Relaxed structures from a DFT study of TiCpCl3 adsorbed on Si-terminated C54-TiSi2(111)

They can include metastable forms and reference structures, such as a clean host or a free molecule. Learned potentials proposed many of the starting structures, and made any amorphous part.

A slab (C5Cl3H5Si48Ti25), relaxed in rev-vdW-DF2 with the first 30 atoms held:
86
Lattice="11.8869 0 0 -3.2621 11.4608 0 0 0 27.5" pbc="T T F"
Si 0.07 2.651 6
Si 6.014 2.651 6
Si 2.945 6.471 6
Si 8.889 6.471 6
Si -0.123 10.292 6
Si 5.82 10.292 6
Si 3.042 1.896 6.934
Si 8.986 1.896 6.934
Si -0.026 5.716 6.934
Si 5.917 5.716 6.934
Si 2.849 9.536 6.934
Si 8.792 9.536 6.934
Ti 5.072 0.384 7.256
Ti 11.016 0.384 7.256
Ti 2.004 4.204 7.256
Ti 7.947 4.204 7.256
Ti -1.065 8.024 7.256
Ti 4.879 8.024 7.256
Ti -0.968 3.448 8.19
Ti 4.975 3.448 8.19
Ti 1.907 7.269 8.19
Ti 7.85 7.269 8.19
Ti -1.162 11.089 8.19
Ti 4.782 11.089 8.19
Si 1.062 1.936 8.512
Si 7.005 1.936 8.512
Si 3.937 5.757 8.512
Si 9.88 5.757 8.512
Si 0.868 9.577 8.512
Si 6.812 9.577 8.512
Si 3.996 1.21 9.456
Si 9.935 1.215 9.46
Si 0.927 5.032 9.459
Si 6.866 5.042 9.463
Si -2.14 8.85 9.457
Si 3.802 8.854 9.455
Si 2.92 3.456 9.737
Si 8.853 3.465 9.744
Si -0.146 7.274 9.732
Si 5.792 7.278 9.734
Si 2.726 11.091 9.73
Si 8.666 11.092 9.734
Si -0.04 2.71 10.544
Si 5.892 2.711 10.505
Si 2.829 6.521 10.538
Si 8.769 6.525 10.523
Si -0.244 10.339 10.542
Si 5.696 10.341 10.541
Ti 1.989 1.179 11.123
Ti 7.927 1.186 11.133
Ti -1.077 5.011 11.136
Ti 4.868 5.003 11.143
Ti 1.799 8.822 11.122
Ti 7.74 8.827 11.13
Ti 4.916 0.435 11.89
Ti 10.876 0.442 11.903
Ti 1.85 4.271 11.899
Ti -1.194 8.105 11.889
Ti 4.726 8.091 11.897
Ti 7.812 4.27 11.977
Si 9.779 2.738 12.2
Si 3.781 2.741 12.261
Si 0.734 6.574 12.27
Si 6.685 6.579 12.264
Si -2.326 10.389 12.261
Si 3.613 10.388 12.261
Si 6.112 2.564 12.833
Si 0.212 2.594 12.909
Si 3.068 6.429 12.897
Si 9.014 6.496 12.871
Si 0.009 10.248 12.906
Si 5.951 10.249 12.899
Cl 8.195 4.1 14.992
H 4.351 4.222 15.075
Cl 6.336 7.006 15.449
H 5.984 2.25 15.926
C 4.765 4.119 16.078
C 5.63 3.087 16.523
Ti 6.854 5.117 16.537
H 3.992 5.942 17.12
C 4.579 5.028 17.155
C 5.993 3.364 17.864
Cl 8.298 5.733 18.118
C 5.337 4.562 18.257
H 6.688 2.79 18.472
H 5.443 5.059 19.218

A slab (C5Cl3H5Si48Ti25), relaxed in rev-vdW-DF2 with the first 30 atoms held:
86
Lattice="11.8869 0 0 -3.2621 11.4608 0 0 0 27.5" pbc="T T F"
Si 0.07 2.651 6
Si 6.014 2.651 6
Si 2.945 6.471 6
Si 8.889 6.471 6
Si -0.123 10.292 6
Si 5.82 10.292 6
Si 3.042 1.896 6.934
Si 8.986 1.896 6.934
Si -0.026 5.716 6.934
Si 5.917 5.716 6.934
Si 2.849 9.536 6.934
Si 8.792 9.536 6.934
Ti 5.072 0.384 7.256
Ti 11.016 0.384 7.256
Ti 2.004 4.204 7.256
Ti 7.947 4.204 7.256
Ti -1.065 8.024 7.256
Ti 4.879 8.024 7.256
Ti -0.968 3.448 8.19
Ti 4.975 3.448 8.19
Ti 1.907 7.269 8.19
Ti 7.85 7.269 8.19
Ti -1.162 11.089 8.19
Ti 4.782 11.089 8.19
Si 1.062 1.936 8.512
Si 7.005 1.936 8.512
Si 3.937 5.757 8.512
Si 9.88 5.757 8.512
Si 0.868 9.577 8.512
Si 6.812 9.577 8.512
Si 3.987 1.221 9.462
Si 9.938 1.213 9.457
Si 0.926 5.033 9.455
Si 6.874 5.03 9.457
Si -2.14 8.853 9.456
Si 3.797 8.856 9.46
Si 2.917 3.459 9.736
Si 8.868 3.454 9.73
Si -0.15 7.269 9.729
Si 5.791 7.271 9.734
Si 2.713 11.108 9.746
Si 8.671 11.098 9.736
Si -0.047 2.701 10.543
Si 5.895 2.703 10.519
Si 2.821 6.52 10.543
Si 8.77 6.52 10.541
Si -0.24 10.352 10.506
Si 5.711 10.353 10.543
Ti 1.993 1.181 11.148
Ti 7.937 1.194 11.135
Ti -1.076 5.003 11.118
Ti 4.867 5.006 11.128
Ti 1.789 8.823 11.131
Ti 7.738 8.819 11.122
Ti 10.858 0.45 11.897
Ti 1.847 4.268 11.899
Ti 7.827 4.287 11.887
Ti -1.219 8.08 11.891
Ti 4.738 8.078 11.903
Ti 4.939 0.448 11.997
Si 3.645 10.376 12.19
Si 3.809 2.763 12.256
Si 9.758 2.755 12.269
Si 0.74 6.567 12.259
Si 6.688 6.568 12.26
Si -2.36 10.381 12.257
Si -0.043 10.215 12.842
Si 0.208 2.587 12.906
Si 6.138 2.694 12.863
Si 3.079 6.422 12.902
Si 9.025 6.429 12.905
Si 5.963 10.227 12.909
Cl 5.336 0.263 14.878
Cl 3.562 3.209 15.505
Cl 1.926 0.094 15.765
Ti 3.81 1.149 16.345
H 6.385 1.933 17.73
H 2.546 10.761 17.719
C 5.13 0.098 18.01
C 5.436 1.487 18.02
C 4.268 2.191 18.409
H -0.042 10.473 18.417
C 0.511 11.407 18.38
H 4.167 3.27 18.48
C 3.235 1.241 18.62
H 2.202 1.464 18.878

A slab (C5Cl3H5Si48Ti25), relaxed in rev-vdW-DF2 with the first 30 atoms held:
86
Lattice="11.8869 0 0 -3.2621 11.4608 0 0 0 27.5" pbc="T T F"
Si 0.07 2.651 6
Si 6.014 2.651 6
Si 2.945 6.471 6
Si 8.889 6.471 6
Si -0.123 10.292 6
Si 5.82 10.292 6
Si 3.042 1.896 6.934
Si 8.986 1.896 6.934
Si -0.026 5.716 6.934
Si 5.917 5.716 6.934
Si 2.849 9.536 6.934
Si 8.792 9.536 6.934
Ti 5.072 0.384 7.256
Ti 11.016 0.384 7.256
Ti 2.004 4.204 7.256
Ti 7.947 4.204 7.256
Ti -1.065 8.024 7.256
Ti 4.879 8.024 7.256
Ti -0.968 3.448 8.19
Ti 4.975 3.448 8.19
Ti 1.907 7.269 8.19
Ti 7.85 7.269 8.19
Ti -1.162 11.089 8.19
Ti 4.782 11.089 8.19
Si 1.062 1.936 8.512
Si 7.005 1.936 8.512
Si 3.937 5.757 8.512
Si 9.88 5.757 8.512
Si 0.868 9.577 8.512
Si 6.812 9.577 8.512
Si 3.995 1.211 9.459
Si 9.933 1.22 9.458
Si 0.928 5.031 9.456
Si 6.873 5.032 9.457
Si -2.144 8.856 9.46
Si 3.804 8.851 9.457
Si 2.922 3.453 9.73
Si 8.865 3.457 9.738
Si -0.151 7.272 9.737
Si 5.794 7.27 9.729
Si 2.727 11.097 9.737
Si 8.659 11.105 9.743
Si -0.057 2.698 10.518
Si 5.896 2.701 10.538
Si 2.824 6.52 10.54
Si 8.768 6.523 10.546
Si -0.234 10.351 10.543
Si 5.702 10.354 10.514
Ti 1.991 1.193 11.137
Ti 7.935 1.184 11.133
Ti -1.074 5.004 11.127
Ti 4.867 5.003 11.122
Ti 1.798 8.822 11.126
Ti 7.735 8.826 11.133
Ti 4.922 0.452 11.9
Ti 1.873 4.284 11.887
Ti 7.794 4.27 11.897
Ti -1.209 8.082 11.905
Ti 4.725 8.078 11.893
Ti 10.879 0.456 11.969
Si -2.305 10.381 12.207
Si 3.802 2.753 12.266
Si 9.746 2.766 12.267
Si 0.741 6.569 12.266
Si 6.686 6.569 12.254
Si 3.597 10.387 12.266
Si 6.13 2.621 12.898
Si 0.189 2.68 12.867
Si 3.076 6.43 12.904
Si 9.025 6.417 12.908
Si 0.016 10.239 12.907
Si 5.929 10.202 12.851
H 8.183 0.986 14.663
Cl 11.255 0.221 15.069
C 8.261 1.234 15.72
H 8.14 3.462 15.711
Cl -0.748 3.608 15.839
C 8.242 2.536 16.272
Ti 10.409 1.645 16.629
H 5.308 10.691 16.67
C 8.47 0.308 16.78
C 8.453 2.421 17.673
C 8.577 1.041 17.987
Cl -0.219 1.257 18.423
H 8.541 3.247 18.375
H 8.772 0.628 18.971

A slab (C5Cl3H5Si48Ti25), relaxed in rev-vdW-DF2 with the first 30 atoms held:
86
Lattice="11.8869 0 0 -3.2621 11.4608 0 0 0 27.5" pbc="T T F"
Si 0.07 2.651 6
Si 6.014 2.651 6
Si 2.945 6.471 6
Si 8.889 6.471 6
Si -0.123 10.292 6
Si 5.82 10.292 6
Si 3.042 1.896 6.934
Si 8.986 1.896 6.934
Si -0.026 5.716 6.934
Si 5.917 5.716 6.934
Si 2.849 9.536 6.934
Si 8.792 9.536 6.934
Ti 5.072 0.384 7.256
Ti 11.016 0.384 7.256
Ti 2.004 4.204 7.256
Ti 7.947 4.204 7.256
Ti -1.065 8.024 7.256
Ti 4.879 8.024 7.256
Ti -0.968 3.448 8.19
Ti 4.975 3.448 8.19
Ti 1.907 7.269 8.19
Ti 7.85 7.269 8.19
Ti -1.162 11.089 8.19
Ti 4.782 11.089 8.19
Si 1.062 1.936 8.512
Si 7.005 1.936 8.512
Si 3.937 5.757 8.512
Si 9.88 5.757 8.512
Si 0.868 9.577 8.512
Si 6.812 9.577 8.512
Si 3.997 1.209 9.457
Si 9.941 1.211 9.457
Si 0.923 5.037 9.462
Si 6.87 5.031 9.452
Si -2.152 8.865 9.455
Si 3.802 8.852 9.458
Si 8.86 3.447 9.724
Si 2.918 3.452 9.736
Si -0.172 7.289 9.736
Si 5.798 7.278 9.737
Si 2.729 11.093 9.729
Si 8.668 11.1 9.738
Si -0.052 2.7 10.545
Si 5.892 2.698 10.542
Si 2.85 6.537 10.543
Si 8.762 6.535 10.507
Si -0.25 10.338 10.523
Si 5.704 10.341 10.541
Ti 1.992 1.184 11.13
Ti 7.935 1.181 11.121
Ti -1.088 5.004 11.132
Ti 4.871 5 11.126
Ti 1.8 8.834 11.137
Ti 7.742 8.823 11.129
Ti 10.862 0.449 11.9
Ti 4.952 0.465 11.886
Ti 1.869 4.255 11.906
Ti 7.788 4.253 11.884
Ti 4.734 8.089 11.9
Ti -1.196 8.078 12.002
Si 9.752 2.747 12.25
Si 0.784 6.547 12.16
Si 3.817 2.745 12.261
Si 6.674 6.564 12.273
Si -2.336 10.401 12.273
Si 3.613 10.391 12.268
Si 8.998 6.357 12.839
Si 0.197 2.614 12.907
Si 6.152 2.603 12.908
Si 3.093 6.409 12.911
Si -0.014 10.346 12.864
Si 5.943 10.254 12.902
H 8.178 8.773 14.582
Cl -0.456 7.818 14.812
C 8.306 8.659 15.656
Cl 9.352 5.13 15.811
H 6.958 6.946 16.137
H -2.042 10.212 16.128
Ti -1.909 7.184 16.471
C 7.666 7.697 16.474
C 9.191 9.416 16.473
C 8.162 7.849 17.796
C 9.095 8.921 17.795
Cl -0.509 6.794 18.156
H 7.904 7.229 18.651
H -2.216 9.262 18.65

A slab (C5Cl3H5Si48Ti25), relaxed in rev-vdW-DF2 with the first 30 atoms held:
86
Lattice="11.8869 0 0 -3.2621 11.4608 0 0 0 27.5" pbc="T T F"
Si 0.07 2.651 6
Si 6.014 2.651 6
Si 2.945 6.471 6
Si 8.889 6.471 6
Si -0.123 10.292 6
Si 5.82 10.292 6
Si 3.042 1.896 6.934
Si 8.986 1.896 6.934
Si -0.026 5.716 6.934
Si 5.917 5.716 6.934
Si 2.849 9.536 6.934
Si 8.792 9.536 6.934
Ti 5.072 0.384 7.256
Ti 11.016 0.384 7.256
Ti 2.004 4.204 7.256
Ti 7.947 4.204 7.256
Ti -1.065 8.024 7.256
Ti 4.879 8.024 7.256
Ti -0.968 3.448 8.19
Ti 4.975 3.448 8.19
Ti 1.907 7.269 8.19
Ti 7.85 7.269 8.19
Ti -1.162 11.089 8.19
Ti 4.782 11.089 8.19
Si 1.062 1.936 8.512
Si 7.005 1.936 8.512
Si 3.937 5.757 8.512
Si 9.88 5.757 8.512
Si 0.868 9.577 8.512
Si 6.812 9.577 8.512
Si 3.996 1.211 9.458
Si 9.93 1.217 9.458
Si 0.929 5.03 9.458
Si 6.872 5.032 9.457
Si -2.144 8.855 9.46
Si 3.804 8.853 9.457
Si 2.922 3.453 9.728
Si 8.865 3.457 9.743
Si -0.15 7.273 9.738
Si 5.794 7.271 9.731
Si 2.728 11.097 9.738
Si 8.657 11.101 9.735
Si -0.061 2.694 10.511
Si 5.897 2.702 10.542
Si 2.827 6.522 10.54
Si 8.767 6.521 10.545
Si 5.701 10.348 10.52
Si -0.233 10.352 10.546
Ti 1.989 1.192 11.13
Ti 7.936 1.182 11.138
Ti -1.075 5 11.134
Ti 4.868 5.005 11.121
Ti 1.8 8.822 11.126
Ti 7.738 8.827 11.134
Ti 4.919 0.449 11.9
Ti 1.876 4.284 11.885
Ti 7.789 4.271 11.901
Ti -1.207 8.081 11.906
Ti 4.726 8.085 11.895
Ti 10.88 0.455 11.95
Si -2.296 10.385 12.197
Si 3.807 2.756 12.262
Si 9.73 2.755 12.29
Si 0.741 6.568 12.265
Si 6.684 6.572 12.258
Si 3.597 10.388 12.27
Si 6.14 2.601 12.905
Si 0.166 2.698 12.851
Si 3.079 6.427 12.903
Si 9.021 6.421 12.906
Si 0.027 10.222 12.911
Si 5.923 10.231 12.865
H 2.398 1.162 14.785
Cl 11.371 0.067 15.119
H 1.991 3.703 15.571
C 2.242 1.498 15.809
Cl 10.847 3.444 15.891
C 2.031 2.834 16.224
Ti 0.029 1.636 16.665
C 2.161 0.662 16.957
H -1.026 11.038 16.959
C 1.811 2.828 17.629
C 1.909 1.486 18.082
H 1.572 3.695 18.24
Cl 10.739 1.019 18.45
H 1.764 1.147 19.103
